Relaxed structures from a DFT study of one Xe atom in hydrogenated amorphous carbon (a-C:H) with 36% H (modelled as C96H54)

They can include metastable forms, forms that only their symmetry keeps from distorting, and reference structures, such as a clean host or a free molecule. Many lattices were held, and may come from another functional. Learned potentials proposed many of the starting structures, and made any amorphous part.

A cell of the film with one added Xe (96 C, 54 H and 1 Xe atoms), relaxed in r2SCAN+rVV10:
151
Lattice="10.2548 -0.0977 -0.2893 -0.0942 10.4037 0.2877 -0.2813 0.2827 10.4784" pbc="T T T"
H 2.611 0.681 0.034
C 7.518 5.351 -0.024
C 7.939 1.739 0.393
C 5.549 1.96 0.391
C 8.154 3.057 0.377
H 2.388 8.933 0.437
C 4.851 5.106 0.491
H 1.818 6.587 0.507
C 6.403 10.146 0.559
H 4.339 9.362 0.668
H 10.142 0.446 0.812
C 3.11 1.163 0.862
H 0.892 4.425 0.969
C 4.561 0.988 1.119
H 4.5 5.952 1.082
H 7.39 7.699 1.342
H 8.133 9.332 1.335
C 5.045 9.956 1.254
C 7.743 5.131 1.451
C 0.547 3.651 1.648
C 4.874 4.016 1.572
C 8.255 0.942 1.659
C 2.516 2.018 1.7
C 8.197 3.719 1.719
H 4.986 7.291 1.696
C 7.421 10.063 1.677
C 9.745 0.516 1.836
C 5.742 2.772 1.759
H 9.514 8.8 1.825
C 1.164 2.483 1.882
H 1.348 8.731 2.023
C 9.642 3.753 2.311
C 3.775 3.934 2.337
H 3.006 4.703 2.383
C 7.091 7.404 2.353
C 4.771 1.746 2.457
C 7.424 5.933 2.48
C 5.555 7.686 2.543
C 7.069 2.963 2.59
C 5.353 9.223 2.602
C 9.84 9.443 2.648
H 3.02 7.62 2.671
C 0.376 1.646 2.85
C 3.482 2.534 2.791
H 9.759 4.736 2.774
H 1.656 10.155 2.932
C 7.682 1.604 2.994
C 1.083 9.218 2.967
C 6.766 9.665 2.965
C 9.968 2.654 3.337
C 7.575 8.452 3.445
H 3.433 9.901 3.406
H 1.034 1.111 3.534
C 6.704 0.508 3.637
C 5.127 0.829 3.62
C 2.83 7.751 3.738
C 4.473 9.818 3.703
C 7.153 5.306 3.832
C 5.163 6.934 3.788
C 9.019 8.843 3.827
H 1.273 4.191 3.877
C 8.753 2.084 4.006
C 6.917 3.742 3.957
H 9.531 7.878 3.958
C 1.723 8.441 4.063
C 3.116 2.261 4.237
C 5.824 5.867 4.252
H 7.162 8.034 4.362
C 0.838 3.441 4.542
H 9.121 1.229 4.556
C 4.052 7.49 4.611
C 8.365 5.5 4.734
C 5.641 3.657 4.774
H 8.839 6.471 4.841
C 4.281 1.468 4.874
C 8.076 3.147 4.872
C 2.023 2.572 4.973
C 4.625 8.963 4.973
C 8.961 4.356 5.087
C 5.135 4.885 5.055
C 9.184 9.508 5.253
C 6.815 10.236 5.261
C 5.313 2.408 5.461
C 1.322 8.578 5.499
C 5.997 9.2 5.548
C 0.156 4.248 5.7
H 0.935 7.565 5.72
C 3.63 0.452 5.787
H 0.669 5.21 5.822
C 3.678 6.646 5.826
C 4.09 5.361 5.917
C 0.158 9.403 6.065
C 8.039 10.211 6.144
C 3.861 9.422 6.19
H 9.572 1.431 6.322
C 6.249 1.99 6.315
C 7.652 2.505 6.291
C 1.912 2.014 6.376
C 2.552 0.688 6.53
C 8.536 1.203 6.547
C 2.516 8.722 6.516
H 0.864 1.949 6.634
H 0.268 3.717 6.648
H 3.722 4.719 6.719
H 6.084 1.106 6.913
C 6.163 8.668 6.933
C 2.859 7.281 6.952
H 6.185 7.567 6.981
H 2.345 2.749 7.074
H 1.934 6.708 7.102
H 8.76 7.585 7.122
C 7.949 3.455 7.439
C 7.518 9.314 7.369
H 8.975 3.797 7.484
C 4.813 9.268 7.483
C 0.504 9.564 7.474
C 1.987 9.778 7.547
H 8.511 1.048 7.627
H 5.048 10.288 7.798
C 8.613 8.372 7.88
H 4.572 6.686 8.091
H 7.29 10.011 8.184
C 3.655 7.233 8.291
H 6.125 3.519 8.482
C 7.177 3.806 8.475
C -0.283 9.098 8.462
C 4.01 8.667 8.631
H 8.25 7.873 8.788
C 2.697 9.494 8.889
H 6.36 1.517 9.124
H 3.663 4.562 9.126
H 5.634 5.566 9.099
Xe 0.552 2.524 9.218
H 3.009 10.46 9.305
C 2.939 6.583 9.446
H 8.837 4.579 9.505
H 4.608 8.674 9.548
C 7.781 4.353 9.749
C 1.8 8.787 9.948
C 0.276 9.09 9.855
C 3.371 5.224 9.955
H 4.803 2.895 10.122
C 5.767 5.909 10.129
H 7.803 6.495 10.08
H 5.642 6.997 10.086
C 2.051 7.316 10.128
C 6.411 1.437 10.212
H 6.318 9.656 10.283
H 0.074 10.064 10.328
H 2.541 4.746 10.48
H -0.254 8.347 10.468

A cell of the film with one added Xe (96 C, 54 H and 1 Xe atoms), relaxed in r2SCAN+rVV10:
151
Lattice="10.2548 -0.0977 -0.2893 -0.0942 10.4037 0.2877 -0.2813 0.2827 10.4784" pbc="T T T"
H 2.606 0.804 -0.002
C 7.575 5.368 -0.031
H 2.849 4.647 0.172
C 7.979 1.755 0.392
C 5.618 2.007 0.443
C 8.188 3.073 0.377
H 2.387 9.129 0.415
C 4.929 5.184 0.573
H 1.849 6.779 0.625
C 6.422 10.178 0.558
H 4.351 9.406 0.67
H 10.156 0.459 0.795
C 3.135 1.235 0.84
H 0.893 4.431 0.885
C 4.584 1.038 1.117
H 4.703 6.027 1.216
H 7.393 7.711 1.329
H 8.149 9.349 1.333
C 5.062 9.995 1.254
C 7.773 5.147 1.448
C 0.545 3.656 1.561
C 4.923 4.051 1.612
C 8.282 0.958 1.661
C 2.543 2.07 1.693
C 8.217 3.735 1.716
H 4.981 7.348 1.706
C 7.441 10.084 1.675
C 9.772 0.53 1.824
C 1.178 2.503 1.819
C 5.784 2.795 1.805
H 9.555 8.818 1.81
H 1.409 8.812 2.024
C 9.667 3.772 2.265
C 7.1 7.419 2.343
C 3.816 3.97 2.362
H 3.053 4.746 2.407
C 4.788 1.776 2.474
C 7.445 5.948 2.475
C 5.569 7.713 2.55
C 7.105 2.979 2.61
C 5.372 9.251 2.604
C 9.868 9.457 2.641
H 9.808 4.76 2.713
H 3.079 7.673 2.663
C 0.404 1.674 2.811
C 3.504 2.577 2.807
C 7.716 1.618 3.003
C 1.113 9.24 2.986
C 6.786 9.685 2.963
H 1.678 10.18 3.021
C 9.999 2.684 3.3
C 7.59 8.464 3.429
H 3.451 9.915 3.4
H 1.081 1.149 3.483
C 6.728 0.521 3.644
C 5.139 0.844 3.628
C 2.862 7.754 3.73
C 4.489 9.834 3.703
H 1.326 4.214 3.821
C 7.185 5.32 3.832
C 5.189 6.947 3.795
C 9.034 8.836 3.801
H 9.541 7.866 3.903
C 8.8 2.103 3.998
C 6.96 3.752 3.973
C 1.736 8.409 4.055
C 3.133 2.289 4.254
C 5.856 5.878 4.253
H 7.181 8.046 4.348
H 9.171 1.246 4.546
C 0.869 3.48 4.486
C 4.075 7.497 4.618
C 8.4 5.519 4.725
C 5.683 3.661 4.788
H 8.875 6.489 4.826
C 4.284 1.472 4.886
C 1.99 2.564 4.939
C 8.132 3.159 4.883
C 4.638 8.975 4.972
C 9.004 4.379 5.086
C 5.179 4.894 5.064
C 9.188 9.445 5.246
C 6.836 10.237 5.264
C 5.359 2.401 5.47
C 1.329 8.482 5.491
C 6.005 9.209 5.549
H 0.643 1.215 5.641
C 3.579 0.43 5.744
C 0.211 4.306 5.653
H 0.706 5.281 5.717
H 0.989 7.45 5.695
C 4.151 5.381 5.936
C 3.728 6.659 5.852
C 1.533 1.697 6.072
C 0.141 9.266 6.067
C 8.063 10.183 6.145
C 3.861 9.415 6.19
C 6.31 1.994 6.317
C 7.725 2.486 6.299
C 2.423 0.587 6.394
H 9.616 1.402 6.393
C 2.522 8.671 6.513
C 8.575 1.166 6.555
H 0.379 3.813 6.614
H 3.793 4.758 6.747
H 6.146 1.126 6.939
H 1.159 2.241 6.942
C 6.158 8.677 6.935
C 2.896 7.264 6.989
H 6.159 7.576 6.987
H 1.991 6.66 7.138
H 8.714 7.533 7.235
C 7.513 9.308 7.376
C 8.095 3.362 7.49
C 4.811 9.3 7.472
C 0.486 9.457 7.462
C 1.953 9.72 7.501
H 8.512 1.013 7.635
H 9.172 3.479 7.641
H 5.056 10.327 7.756
C 8.585 8.37 7.942
Xe 3.444 2.659 8.249
H 4.581 6.724 8.196
C 9.951 8.992 8.192
H 7.275 10.026 8.168
H 6.225 3.72 8.357
C 3.665 7.289 8.353
C 7.303 3.85 8.45
C 4.011 8.733 8.634
H 8.21 7.939 8.878
C 2.683 9.549 8.85
H 6.365 1.581 9.141
H 5.64 5.503 9.134
H 2.982 10.533 9.21
H 3.649 4.782 9.274
H 8.929 4.59 9.552
C 2.957 6.733 9.566
H 4.603 8.779 9.553
C 7.862 4.372 9.751
C 0.271 9.24 9.859
H 5.693 6.993 10.026
C 1.79 8.924 9.959
C 3.39 5.408 10.115
C 5.816 5.908 10.135
H 7.856 6.518 10.085
C 6.443 1.471 10.226
H 4.944 3.002 10.204
C 2.055 7.478 10.215
H 0.1 10.274 10.199
H 6.331 9.69 10.278
H -0.26 8.593 10.572

A cell of the film with one added Xe (96 C, 54 H and 1 Xe atoms), relaxed in r2SCAN+rVV10:
151
Lattice="10.2548 -0.0977 -0.2893 -0.0942 10.4037 0.2877 -0.2813 0.2827 10.4784" pbc="T T T"
C 7.457 5.297 -0.05
H 2.732 4.619 0.083
C 7.896 1.677 0.374
C 5.5 1.929 0.371
C 8.053 2.997 0.376
H 2.377 9.168 0.449
C 4.812 5.1 0.531
C 6.349 10.11 0.547
H 1.936 6.786 0.665
H 4.294 9.311 0.666
H 10.086 0.382 0.788
C 3.056 1.195 0.767
H 0.799 4.37 0.861
C 4.496 0.963 1.077
H 4.533 5.939 1.165
C 4.989 9.924 1.24
H 7.339 7.671 1.331
H 8.083 9.286 1.319
C 7.687 5.095 1.428
C 0.454 3.593 1.535
C 8.213 0.893 1.637
C 2.451 1.998 1.642
C 4.807 3.976 1.572
C 5.675 2.734 1.747
C 8.123 3.679 1.699
H 4.929 7.277 1.699
C 7.373 10.02 1.661
C 9.702 0.464 1.816
C 1.09 2.439 1.782
H 9.479 8.747 1.829
H 1.321 8.68 2.041
C 9.586 3.706 2.246
C 3.705 3.89 2.333
C 7.044 7.374 2.342
C 4.697 1.706 2.431
H 2.942 4.665 2.388
C 7.373 5.9 2.457
C 5.509 7.663 2.542
C 7.007 2.927 2.575
C 5.306 9.2 2.596
C 9.804 9.396 2.647
H 9.727 4.694 2.692
H 2.995 7.588 2.7
C 0.336 1.611 2.791
C 3.4 2.485 2.772
H 1.618 10.112 2.94
C 7.634 1.572 2.965
C 1.049 9.173 2.979
C 6.723 9.634 2.953
C 9.927 2.616 3.282
C 7.532 8.42 3.44
H 3.39 9.868 3.41
H 1.023 1.097 3.464
C 6.662 0.486 3.614
C 5.078 0.807 3.601
C 4.433 9.794 3.699
H 1.245 4.125 3.818
C 7.11 5.274 3.81
C 5.131 6.915 3.794
C 2.803 7.721 3.766
C 8.981 8.801 3.827
C 6.872 3.71 3.944
C 8.714 2.051 3.961
H 9.489 7.834 3.954
C 1.691 8.404 4.084
C 3.057 2.233 4.237
C 5.791 5.843 4.246
H 7.115 8.003 4.355
H 9.086 1.189 4.494
C 0.79 3.396 4.495
C 4.036 7.479 4.632
C 8.325 5.468 4.702
C 8.047 3.113 4.847
C 5.61 3.64 4.78
H 8.801 6.437 4.809
C 4.242 1.459 4.863
C 1.969 2.55 4.987
C 4.599 8.955 4.974
C 8.924 4.324 5.051
C 5.118 4.871 5.074
C 6.792 10.23 5.24
C 9.154 9.464 5.253
C 5.287 2.387 5.456
C 1.3 8.549 5.522
C 5.973 9.198 5.545
C 0.121 4.225 5.629
H 0.638 5.187 5.712
C 3.587 0.451 5.771
H 0.927 7.534 5.759
C 3.699 6.656 5.87
C 4.106 5.368 5.966
C 0.129 9.373 6.074
C 8.023 10.2 6.119
H 9.576 1.427 6.183
C 3.832 9.43 6.183
C 6.239 1.947 6.285
C 7.649 2.444 6.272
C 1.911 2.044 6.438
C 2.518 0.692 6.526
C 8.565 1.172 6.486
C 2.5 8.725 6.528
H 0.251 3.716 6.583
H 0.894 2.036 6.822
H 3.759 4.741 6.789
H 6.07 1.069 6.886
C 6.138 8.7 6.943
C 2.88 7.301 6.986
H 6.168 7.601 7.023
H 2.459 2.756 7.083
H 1.977 6.708 7.113
H 8.684 7.667 7.222
C 7.474 9.38 7.376
C 7.967 3.29 7.493
C 4.79 9.311 7.469
C 0.481 9.576 7.478
C 1.965 9.793 7.545
H 8.633 1.023 7.567
H 9.034 3.343 7.705
H 5.02 10.338 7.759
C 8.563 8.48 7.952
H 7.216 10.125 8.137
H 4.573 6.749 8.161
C 9.948 9.079 8.203
H 6.064 3.702 8.276
C 3.655 7.302 8.34
C 7.142 3.78 8.427
Xe 0.064 5.773 8.539
C 4.007 8.741 8.634
H 8.198 8.024 8.882
C 2.699 9.575 8.885
H 6.308 1.487 9.111
H 5.541 5.529 9.111
H 3.528 4.662 9.181
H 3.027 10.56 9.239
C 2.97 6.722 9.549
H 4.617 8.768 9.54
H 8.743 4.435 9.584
C 7.673 4.271 9.752
C 0.285 9.208 9.877
C 3.306 5.326 10.03
H 7.758 6.419 10.022
C 1.824 8.936 9.995
H 4.766 2.872 10.099
C 5.71 5.875 10.134
H 5.595 6.966 10.089
C 6.358 1.399 10.199
H 2.279 1.131 10.343
C 2.146 7.497 10.263
H 6.263 9.621 10.27
H 0.087 10.201 10.311
H -0.24 8.492 10.525

A cell of the film with one added Xe (96 C, 54 H and 1 Xe atoms), relaxed in r2SCAN+rVV10:
151
Lattice="10.7473 0.3536 -0.4012 0.3643 10.5451 0.0131 -0.4098 0.0125 10.3852" pbc="T T T"
H 1.183 2.813 -0.004
C 9.975 5.792 -0.049
C 3.37 7.896 0.176
C 0.42 7.983 0.206
C 9.765 10.33 0.164
H 3.51 2.172 0.299
H 5.818 2.403 0.319
C 6.39 5.473 0.281
C 7.707 5.793 0.266
C 8.072 8.314 0.371
H 10.488 1.624 0.537
H 1.209 4.947 0.474
H 3.813 3.876 0.634
H 2.601 6.016 0.775
C 10.292 8.068 0.761
C 6.66 8.739 0.771
C 5.451 6.572 0.901
C 9.682 1.038 0.997
H 8.786 1.675 0.96
C 8.265 6.928 1.047
C 9.253 9.112 0.99
C 9.78 6.717 1.137
H 3.238 8.244 1.207
H 6.687 9.72 1.265
H 4.639 6.083 1.448
C 6.194 7.621 1.781
H 4.203 1.434 2.161
C 7.514 7.114 2.306
C 8.886 9.34 2.43
C 9.985 0.824 2.5
H 1.604 1.926 2.537
C 10.306 6.285 2.485
H 3.549 3.777 2.727
H 0.364 5.201 2.825
H 4.885 9.103 2.763
H 7.417 6.2 2.904
H 9.79 1.794 2.974
C 5.533 8.254 3.017
C 1.747 1.026 3.148
H 5.842 2.889 3.142
C 9.34 10.396 3.129
C 4.37 1.311 3.238
H 10.586 3.857 3.233
C 8.037 8.25 3.163
C 0.705 0.183 3.294
H 5.083 0.485 3.353
H 4.457 5.868 3.414
H 8.038 3.799 3.487
H 7.77 2.015 3.55
H 4.914 7.555 3.585
C 3.959 3.73 3.744
C 9.996 6.709 3.743
C 5.002 2.597 3.786
C 6.739 8.684 3.833
H 1.22 9.837 3.923
C 3.038 0.973 3.963
C 4.665 5.01 4.039
H 1.869 3.401 4.114
C 10.076 3.929 4.184
C 9.056 7.77 4.161
C 8.731 3.917 4.311
C 7.686 1.384 4.419
H 3.473 10.504 4.378
C 8.657 10.739 4.411
C 2.784 3.375 4.718
C 10.684 6.152 4.916
C 5.577 5.055 5.011
C 6.829 9.231 5.037
C 2.932 1.929 5.211
H 6.161 5.957 5.203
H 0.803 1.531 5.348
C 5.457 2.485 5.251
H 2.263 5.324 5.307
C 9.194 8.509 5.288
C 10.649 4.634 5.392
C 6.751 1.663 5.522
C 8.215 9.663 5.481
C 8.35 4.2 5.684
H 5.974 9.444 5.67
H 6.368 0.691 5.768
C 2.483 4.388 5.835
H 0.426 8.834 5.797
C 5.743 3.879 5.917
C 1.679 1.539 6.003
C 4.269 1.842 6.049
C 10.546 8.476 5.968
H 4.454 0.771 6.218
C 0.291 6.7 6.246
Xe 3.336 8.471 6.205
H 10.108 10.793 6.321
H 1.788 0.526 6.416
C 9.47 4.567 6.355
C 7.173 3.78 6.531
C 1.211 3.967 6.582
H 3.685 5.836 6.772
C 7.378 2.256 6.887
C 3.463 4.797 6.982
C 8.218 10.085 7.026
C 1.503 2.511 7.124
C 4.764 4.017 7.172
H 5.293 6.619 7.165
C 8.869 1.822 7.325
H 7.393 5.729 7.279
C 9.546 10.856 7.262
C 4.24 2.565 7.434
C 0.767 6.277 7.492
H 8.303 9.104 7.505
C 9.834 2.71 7.658
C 7.163 4.737 7.697
C 9.625 4.237 7.827
C 1.166 4.908 7.808
C 7.073 10.74 7.808
C 6.474 1.525 7.918
C -0.01 8.413 7.874
C 2.809 2.446 7.976
C 5.706 4.782 8.232
C 5.358 6.276 8.203
C 10.38 9.882 8.168
C 0.538 2.098 8.289
C 2.607 4.813 8.326
H 2.768 1.42 8.383
C 0.561 7.217 8.439
H 6.442 10.057 8.36
H 0.741 1.05 8.543
C 5.143 1.985 8.567
H 6.222 6.81 8.606
C 8.313 4.408 8.656
H 4.698 1.036 8.902
C 0.217 4.385 8.907
H 8.131 3.397 9.043
C 4.176 6.619 9.024
H 5.783 8.66 9.046
C 2.522 3.417 9.081
C 3.005 5.987 9.149
C 0.996 3.127 9.35
C 5.739 4.264 9.692
H 7.813 8.274 9.671
C 10.578 9.813 9.695
H 6.713 3.81 9.804
H 8.562 10.621 9.846
C 4.946 2.953 9.861
C 8.412 5.293 9.86
C 0.718 6.872 9.866
H 2.647 8.714 9.882
C 5.263 8.731 10.003
H 4.649 9.639 9.964
C 0.123 5.379 10.101
C 3.461 3.122 10.234
C 4.38 7.517 10.193
C 2.19 6.651 10.251
H 0.71 10.074 10.358

A cell of the film with one added Xe (96 C, 54 H and 1 Xe atoms), relaxed in r2SCAN+rVV10:
151
Lattice="10.7473 0.3536 -0.4012 0.3643 10.5451 0.0131 -0.4098 0.0125 10.3852" pbc="T T T"
C 9.979 5.816 -0.068
H 1.191 2.855 0.006
C 3.378 7.952 0.098
C 6.39 5.525 0.238
C 7.707 5.838 0.227
C 0.426 7.999 0.192
C 9.792 10.359 0.158
H 3.527 2.226 0.314
H 5.836 2.473 0.318
C 8.089 8.357 0.344
H 1.22 4.977 0.467
H 10.589 1.603 0.554
H 3.827 3.936 0.625
H 2.633 6.073 0.748
C 6.671 8.782 0.735
C 10.305 8.088 0.755
H 8.875 1.756 0.874
C 5.453 6.622 0.854
C 9.73 1.072 0.984
C 8.27 6.966 1.011
C 9.27 9.143 0.978
C 9.778 6.736 1.121
H 3.243 8.346 1.109
H 6.692 9.764 1.228
H 4.637 6.137 1.398
C 6.203 7.663 1.74
H 4.201 1.328 2.202
H 1.791 1.705 2.301
C 7.518 7.147 2.266
C 8.89 9.369 2.412
C 9.941 0.892 2.503
C 10.253 6.26 2.476
H 3.537 3.709 2.714
H 0.278 5.143 2.816
H 4.862 9.076 2.788
H 9.675 1.859 2.95
H 7.413 6.228 2.855
C 5.559 8.256 2.996
C 1.765 0.997 3.137
H 5.829 2.819 3.137
C 8.047 8.273 3.137
C 9.317 10.432 3.114
H 10.607 3.816 3.24
C 4.364 1.241 3.284
H 4.543 5.781 3.296
C 0.626 0.335 3.417
H 5.078 0.424 3.43
H 8.05 3.792 3.473
H 7.737 2.03 3.556
H 5.007 7.506 3.561
C 3.954 3.682 3.728
C 9.953 6.686 3.738
C 4.992 2.546 3.792
Xe 2.299 7.714 3.754
C 6.751 8.703 3.807
C 3.026 0.936 4.01
C 4.693 4.957 3.978
H 1.867 3.355 4.106
C 9.052 7.784 4.142
C 10.085 3.904 4.182
C 8.739 3.901 4.301
H 1.03 10.206 4.286
C 7.668 1.396 4.423
C 8.64 10.754 4.402
H 3.437 10.471 4.459
C 2.78 3.349 4.714
C 10.641 6.135 4.916
C 5.593 5.025 4.958
C 6.821 9.232 5.02
H 6.206 5.915 5.112
C 2.931 1.913 5.234
C 5.45 2.472 5.258
H 2.238 5.296 5.274
C 9.19 8.525 5.269
H 0.809 1.507 5.393
C 10.647 4.616 5.39
C 6.745 1.663 5.532
C 8.204 9.674 5.471
H 5.95 9.414 5.648
C 8.351 4.194 5.67
H 6.368 0.688 5.781
C 2.473 4.377 5.817
H 0.442 8.819 5.8
C 5.739 3.876 5.9
C 1.69 1.525 6.039
C 10.533 8.476 5.958
C 4.267 1.841 6.068
C 0.256 6.692 6.236
H 4.453 0.772 6.255
C 9.47 4.554 6.345
H 10.101 10.805 6.309
H 1.817 0.512 6.462
C 7.171 3.786 6.515
C 1.209 3.962 6.578
H 3.659 5.86 6.723
C 7.379 2.268 6.886
C 3.456 4.816 6.95
C 8.211 10.098 7.02
C 1.508 2.514 7.141
C 4.761 4.04 7.149
H 5.274 6.65 7.097
C 9.179 0.32 7.24
H 7.401 5.745 7.238
C 8.873 1.832 7.326
C 4.242 2.589 7.438
C 0.761 6.284 7.474
C 10.725 8.77 7.459
H 8.295 9.117 7.498
C 9.837 2.719 7.668
C 7.163 4.761 7.668
C 9.626 4.247 7.82
C 1.166 4.919 7.794
C 7.073 10.761 7.813
C 6.479 1.547 7.924
C 2.815 2.469 7.989
C 5.355 6.318 8.139
C 5.703 4.821 8.194
C 10.377 9.889 8.153
C 0.543 2.111 8.308
C 2.609 4.841 8.305
H 2.781 1.449 8.411
C 0.559 7.228 8.421
H 6.447 10.082 8.371
H 6.221 6.858 8.528
H 0.748 1.066 8.572
C 5.151 2.019 8.573
C 8.31 4.433 8.635
H 4.706 1.076 8.921
C 0.22 4.404 8.899
H 8.12 3.426 9.03
C 4.179 6.665 8.967
H 5.814 8.686 9.007
C 2.528 3.452 9.081
C 3.012 6.027 9.108
C 1.002 3.155 9.355
H 7.838 8.323 9.644
C 5.736 4.317 9.659
C 10.589 9.827 9.679
H 6.71 3.865 9.769
C 8.414 5.326 9.832
C 0.724 6.893 9.847
H 2.66 8.739 9.766
H 8.587 10.658 9.845
C 4.954 3.004 9.853
H 4.677 9.682 9.904
C 5.284 8.77 9.956
C 0.132 5.403 10.091
C 4.389 7.564 10.138
C 3.472 3.173 10.234
C 2.204 6.695 10.214
H 0.73 10.082 10.329

A cell of the film with one added Xe (96 C, 54 H and 1 Xe atoms), relaxed in r2SCAN+rVV10:
151
Lattice="10.7473 0.3536 -0.4012 0.3643 10.5451 0.0131 -0.4098 0.0125 10.3852" pbc="T T T"
C 9.977 5.8 -0.059
H 1.166 2.882 0.008
C 3.383 7.835 0.152
C 0.405 7.983 0.203
C 9.731 10.322 0.195
H 3.965 4.383 0.338
C 6.409 5.476 0.257
C 7.719 5.801 0.255
H 5.777 2.484 0.358
C 8.079 8.307 0.39
Xe 2.875 0.385 0.458
H 1.203 4.957 0.452
H 10.544 1.562 0.605
H 3.518 2.75 0.638
H 2.608 5.952 0.714
C 10.294 8.065 0.775
C 6.654 8.715 0.762
C 5.459 6.544 0.881
H 8.845 1.686 1.016
C 9.244 9.1 1.017
C 9.709 1.006 1.051
C 9.785 6.711 1.141
C 8.27 6.921 1.055
H 3.231 8.182 1.177
H 6.643 9.705 1.239
H 4.648 6.048 1.425
C 6.185 7.596 1.772
H 4.277 1.283 2.296
C 7.504 7.092 2.307
C 10.306 6.283 2.488
C 8.862 9.319 2.454
C 9.988 0.771 2.56
H 3.547 3.649 2.727
H 1.528 1.881 2.806
H 0.376 5.212 2.835
H 4.866 9.066 2.762
H 7.406 6.173 2.897
H 9.82 1.745 3.035
C 5.511 8.214 3.014
H 5.833 2.779 3.182
H 10.582 3.861 3.213
C 8.011 8.225 3.177
C 9.31 10.368 3.164
C 1.719 0.929 3.315
H 4.447 5.77 3.348
C 0.69 0.066 3.373
C 4.387 1.201 3.372
H 5.104 0.391 3.546
H 8.038 3.781 3.469
H 7.783 2.007 3.602
H 4.888 7.507 3.57
C 3.951 3.64 3.749
C 9.985 6.705 3.742
C 4.996 2.518 3.844
C 6.708 8.645 3.846
H 1.199 9.644 3.875
C 4.655 4.933 4.001
C 3.039 0.874 4.086
H 1.862 3.317 4.134
C 10.075 3.925 4.165
C 9.032 7.752 4.174
C 8.73 3.904 4.293
C 8.618 10.708 4.438
C 7.673 1.365 4.458
H 3.471 10.414 4.545
C 2.779 3.31 4.732
C 10.683 6.153 4.908
C 5.568 5.01 4.97
H 6.151 5.919 5.134
C 6.786 9.185 5.056
H 2.253 5.274 5.248
C 2.935 1.881 5.28
C 5.452 2.458 5.297
C 9.17 8.492 5.304
H 0.813 1.462 5.426
C 10.645 4.631 5.375
C 8.17 9.634 5.506
C 6.745 1.645 5.564
C 8.348 4.185 5.667
H 5.918 9.379 5.685
H 6.364 0.673 5.815
C 2.474 4.361 5.81
H 0.409 8.849 5.78
C 5.74 3.864 5.914
C 10.537 8.486 5.955
C 1.688 1.508 6.079
C 4.27 1.83 6.112
C 0.292 6.711 6.227
H 4.461 0.764 6.312
C 9.468 4.559 6.335
H 10.058 10.792 6.322
H 1.814 0.506 6.526
C 7.172 3.778 6.522
C 1.201 3.963 6.568
H 3.659 5.85 6.71
C 7.372 2.26 6.912
C 3.452 4.809 6.943
H 5.277 6.624 7.114
C 8.174 10.084 7.053
C 1.501 2.522 7.153
C 4.761 4.033 7.162
H 7.395 5.742 7.236
C 8.859 1.826 7.348
C 9.51 10.854 7.271
C 4.237 2.593 7.464
C 0.763 6.293 7.472
C 10.721 8.772 7.461
H 8.261 9.109 7.546
C 9.829 2.717 7.669
C 7.166 4.756 7.668
C 9.622 4.249 7.81
C 1.153 4.923 7.778
C 7.04 10.758 7.846
C 6.462 1.548 7.957
C 2.811 2.484 8.007
C 5.711 4.801 8.204
C 5.354 6.286 8.154
C 10.331 9.872 8.161
C 0.535 2.12 8.314
C 2.588 4.841 8.276
H 2.774 1.463 8.406
C 0.551 7.227 8.425
H 6.408 10.083 8.407
H 0.739 1.075 8.573
C 5.13 2.027 8.607
C 8.313 4.434 8.632
H 6.218 6.821 8.55
H 4.686 1.083 8.948
C 0.209 4.408 8.887
H 8.129 3.424 9.02
C 4.174 6.616 8.979
H 5.899 8.494 9.042
C 2.517 3.479 9.086
C 2.992 6.003 9.085
C 0.989 3.168 9.357
C 5.776 4.288 9.666
H 7.834 8.272 9.691
C 10.505 9.8 9.682
H 6.744 3.824 9.765
C 8.416 5.312 9.84
H 2.647 8.615 9.832
H 4.753 9.569 9.78
C 4.944 3.03 9.877
C 0.711 6.877 9.851
C 5.317 8.654 9.95
H 8.505 10.643 9.917
C 0.116 5.395 10.083
C 3.49 3.414 10.246
C 2.193 6.619 10.214
C 4.394 7.477 10.168
H 0.612 10.081 10.321
